Relaxed surfaces of Ta2S3 (P21/m)

Miller indices refer to the conventional cell with roughly a = 6.3 Å, b = 3.3 Å, c = 8.9 Å, beta = 103.0°. A slab's termination, or an adsorbate's site, needn't be the most stable one. Unless it was free, the lattice is the bulk crystal's, which may come from another functional.

A (001) slab (6 S and 4 Ta atoms), relaxed in r2SCAN:
10
Lattice="3.3261 0 0 0 6.2165 0 0 0 23.2901" pbc="T T F"
S 2.1 2.336 7.126
Ta 0.437 2.436 8.811
S 0.437 4.586 9.871
S 2.1 1.439 10.363
Ta 2.1 5.244 11.577
Ta 0.437 3.054 11.832
S 0.437 0.642 13.046
S 2.1 3.711 13.538
Ta 2.1 5.862 14.598
S 0.437 5.962 16.283

A (001) slab with H added as an adsorbate (1 H, 12 S and 8 Ta atoms), relaxed in r2SCAN with the first 10 atoms held:
21
Lattice="-6.6522 0 0 -3.3261 -6.2165 0 0 0 23.2901" pbc="T T F"
S -7.878 -3.881 5.876
S -4.552 -3.881 5.876
Ta -6.215 -3.781 7.561
Ta -2.889 -3.781 7.561
S -6.215 -1.63 8.621
S -2.889 -1.63 8.621
S -7.878 -4.777 9.113
S -4.552 -4.777 9.113
Ta -4.552 -0.973 10.327
Ta -1.226 -0.973 10.327
Ta -6.215 -3.181 10.566
Ta -2.889 -3.193 10.582
S -6.215 -5.621 11.661
S -9.541 -5.659 11.861
S -7.88 -2.532 12.243
S -4.55 -2.532 12.243
Ta -4.419 -0.305 13.462
Ta -1.359 -0.304 13.462
H -2.889 -1.38 13.648
S -6.215 -5.271 14.789
S -6.215 -0.708 14.957

A (001) slab with H added as an adsorbate (1 H, 12 S and 8 Ta atoms), relaxed in r2SCAN with the first 10 atoms held:
21
Lattice="-6.6522 0 0 -3.3261 -6.2165 0 0 0 23.2901" pbc="T T F"
S -7.878 -3.881 5.876
S -4.552 -3.881 5.876
Ta -6.215 -3.781 7.561
Ta -2.889 -3.781 7.561
S -6.215 -1.63 8.621
S -2.889 -1.63 8.621
S -7.878 -4.777 9.113
S -4.552 -4.777 9.113
Ta -4.552 -0.973 10.327
Ta -1.226 -0.973 10.327
Ta -6.162 -3.222 10.548
Ta -2.91 -3.191 10.577
S -9.568 -5.696 11.686
S -6.168 -5.667 11.83
S -7.817 -2.58 12.21
S -4.572 -2.544 12.241
Ta -1.161 -0.482 13.407
Ta -4.773 -0.28 13.548
H -7.88 -4.766 13.584
S -2.951 -1.045 14.878
S -9.722 -5.995 15.143

A (001) slab (12 S and 8 Ta atoms), relaxed in r2SCAN with the first 10 atoms held:
20
Lattice="-6.6522 0 0 -3.3261 -6.2165 0 0 0 23.2901" pbc="T T F"
S -7.878 -3.881 5.876
S -4.552 -3.881 5.876
Ta -6.215 -3.781 7.561
Ta -2.889 -3.781 7.561
S -6.215 -1.63 8.621
S -2.889 -1.63 8.621
S -7.878 -4.777 9.113
S -4.552 -4.777 9.113
Ta -4.552 -0.973 10.327
Ta -1.226 -0.973 10.327
Ta -6.215 -3.161 10.598
Ta -2.889 -3.19 10.567
S -6.215 -5.64 11.668
S -9.541 -5.557 11.925
S -7.934 -2.506 12.264
S -4.496 -2.506 12.264
Ta -4.452 -0.33 13.399
Ta -1.326 -0.33 13.4
S -6.215 -5.591 14.89
S -6.215 -0.888 14.897
